Relaxed structures: CaCr2Se4

In CaCr2Se4, one Se atom in 16 (4-fold site) was replaced by S or Br. All runs used one cell of 28 atoms, in which the atoms and the lattice relaxed.

S substituting for Se (4-fold site) in CaCr2Se4 (P2/m), 1 in 16, spin-polarized, relaxed in r2SCAN:
28
Lattice="4.2981 0 6.6455 -6.3699 7.5432 -0.0332 -6.3699 -7.5432 -0.0332" pbc="T T T"
Ca -6.392 -3.771 -0.031
Ca 0.002 0 0.003
Ca -6.392 3.771 -0.031
Se -5.244 -5.65 1.888
Se -5.259 -1.89 1.909
Se -8.463 0 1.897
Se -2.123 0 1.912
Se -5.259 1.89 1.909
Se -5.244 5.65 1.888
Se -2.106 -3.758 1.953
Se -2.106 3.758 1.953
Cr -4.222 -3.769 3.301
Cr -7.416 -1.885 3.284
Cr -1.023 -1.854 3.31
Cr -4.226 0 3.299
Cr 2.113 0 3.328
Cr -7.416 1.885 3.284
Cr -1.023 1.854 3.31
Cr -4.222 3.769 3.301
S 0.007 0 4.546
Se -3.21 -5.665 4.693
Se -6.339 -3.79 4.663
Se -3.184 -1.871 4.695
Se -6.337 0 4.658
Se -3.184 1.871 4.695
Se -6.339 3.79 4.663
Se -3.21 5.665 4.693
Ca -1.924 0 6.553

S substituting for Se (4-fold site) in CaCr2Se4 (P2/m), 1 in 16, spin-polarized, relaxed in PBEsol:
28
Lattice="4.2381 0 6.5266 -6.293 7.4541 -0.0248 -6.293 -7.4541 -0.0248" pbc="T T T"
Ca -6.322 -3.726 -0.024
Ca 0.005 0 0.007
Ca -6.322 3.726 -0.024
Se -5.176 -5.578 1.871
Se -2.091 -3.711 1.928
Se -5.198 -1.87 1.897
Se -8.363 0 1.875
Se -2.111 0 1.88
Se -5.198 1.87 1.897
Se -2.091 3.711 1.928
Se -5.176 5.578 1.871
Cr -7.332 -1.864 3.242
Cr -4.181 0 3.246
Cr -7.332 1.864 3.242
Cr -4.175 -3.724 3.254
Cr -1.013 -1.828 3.255
Cr 2.084 0 3.264
Cr -1.013 1.828 3.255
Cr -4.175 3.724 3.254
S 0.012 0 4.449
Se -3.183 -5.602 4.607
Se -6.263 -3.748 4.591
Se -3.156 -1.847 4.608
Se -6.259 0 4.586
Se -3.156 1.847 4.608
Se -6.263 3.748 4.591
Se -3.183 5.602 4.607
Ca -1.89 0 6.435

S substituting for Se (4-fold site) in CaCr2Se4 (P2/m), 1 in 16, spin-polarized, relaxed in r2SCAN+rVV10:
28
Lattice="4.2764 0 6.5886 -6.3443 7.5111 -0.0286 -6.3443 -7.5111 -0.0286" pbc="T T T"
Ca -6.368 -3.755 -0.027
Ca 0.003 0 0.005
Ca -6.368 3.755 -0.027
Se -5.219 -5.624 1.868
Se -2.106 -3.742 1.925
Se -5.235 -1.884 1.89
Se -8.435 0 1.872
Se -2.124 0 1.883
Se -5.235 1.884 1.89
Se -2.106 3.742 1.925
Se -5.219 5.624 1.868
Cr -4.207 -3.753 3.279
Cr -7.389 -1.877 3.263
Cr -1.021 -1.846 3.283
Cr -4.211 0 3.274
Cr 2.103 0 3.298
Cr -1.021 1.846 3.283
Cr -7.389 1.877 3.263
Cr -4.207 3.753 3.279
S 0.011 0 4.519
Se -6.31 -3.774 4.643
Se -6.307 0 4.638
Se -6.31 3.774 4.643
Se -3.206 -5.642 4.666
Se -3.179 -1.863 4.667
Se -3.179 1.863 4.667
Se -3.206 5.642 4.666
Ca -1.919 0 6.503

Br substituting for Se (4-fold site) in CaCr2Se4 (P2/m), 1 in 16, spin-polarized, relaxed in r2SCAN:
28
Lattice="4.276 0 6.6263 -6.4495 7.591 0.0401 -6.4495 -7.591 0.0401" pbc="T T T"
Ca -6.536 0 0.077
Se -5.407 -5.7 1.986
Se -2.167 -3.801 1.96
Se -5.37 -1.892 1.971
Se -8.562 0 1.971
Se -2.159 0 1.981
Se -5.37 1.892 1.971
Se -2.167 3.801 1.96
Se -5.407 5.7 1.986
Cr -4.313 -3.808 3.349
Cr -1.128 -1.962 3.308
Cr -10.679 0 3.337
Cr -1.128 1.962 3.308
Cr -4.313 3.808 3.349
Cr -7.524 -1.889 3.368
Cr -4.31 0 3.351
Cr -7.524 1.889 3.368
Se -3.231 -5.696 4.733
Se -6.457 -3.796 4.732
Se -3.251 -1.904 4.729
Se -6.443 0 4.738
Se -3.251 1.904 4.729
Se -6.457 3.796 4.732
Se -3.231 5.696 4.733
Br -0.044 0 4.858
Ca -2.15 -3.799 6.659
Ca -8.617 0 6.698
Ca -2.15 3.799 6.659

Br substituting for Se (4-fold site) in CaCr2Se4 (P2/m), 1 in 16, spin-polarized, relaxed in PBEsol:
28
Lattice="4.2038 0 6.5072 -6.3367 7.4819 0.0368 -6.3367 -7.4819 0.0368" pbc="T T T"
Ca -6.445 0 0.086
Se -2.131 -3.74 1.928
Se -5.265 -1.862 1.933
Se -2.117 0 1.941
Se -5.265 1.862 1.933
Se -2.131 3.74 1.928
Se -5.284 -5.618 1.954
Se -8.48 0 1.964
Se -5.284 5.618 1.954
Cr -1.094 -1.926 3.25
Cr -1.094 1.926 3.25
Cr -4.234 -3.746 3.281
Cr -7.398 -1.863 3.299
Cr -10.518 0 3.296
Cr -4.228 0 3.286
Cr -7.398 1.863 3.299
Cr -4.234 3.746 3.281
Se -3.194 -5.611 4.634
Se -6.332 -3.731 4.637
Se -3.199 -1.875 4.635
Se -6.324 0 4.644
Se -3.199 1.875 4.635
Se -6.332 3.731 4.637
Se -3.194 5.611 4.634
Br 0.004 0 4.758
Ca -2.109 -3.743 6.533
Ca -2.109 3.743 6.533
Ca -8.457 0 6.57

Br substituting for Se (4-fold site) in CaCr2Se4 (P2/m), 1 in 16, spin-polarized, relaxed in r2SCAN+rVV10:
28
Lattice="4.2539 0 6.5713 -6.4211 7.5559 0.043 -6.4211 -7.5559 0.043" pbc="T T T"
Ca -6.5 0 0.08
Se -2.165 -3.784 1.932
Se -8.533 0 1.941
Se -2.165 3.784 1.932
Se -5.379 -5.673 1.966
Se -5.339 -1.885 1.952
Se -2.158 0 1.95
Se -5.339 1.885 1.952
Se -5.379 5.673 1.966
Cr -4.295 -3.79 3.325
Cr -1.125 -1.952 3.282
Cr -7.494 -1.88 3.345
Cr -10.634 0 3.315
Cr -4.293 0 3.328
Cr -7.494 1.88 3.345
Cr -1.125 1.952 3.282
Cr -4.295 3.79 3.325
Se -3.226 -5.668 4.704
Se -6.424 -3.779 4.711
Se -3.245 -1.895 4.701
Se -6.411 0 4.719
Se -3.245 1.895 4.701
Se -6.424 3.779 4.711
Se -3.226 5.668 4.704
Br -0.038 0 4.826
Ca -2.146 -3.781 6.607
Ca -8.581 0 6.649
Ca -2.146 3.781 6.607
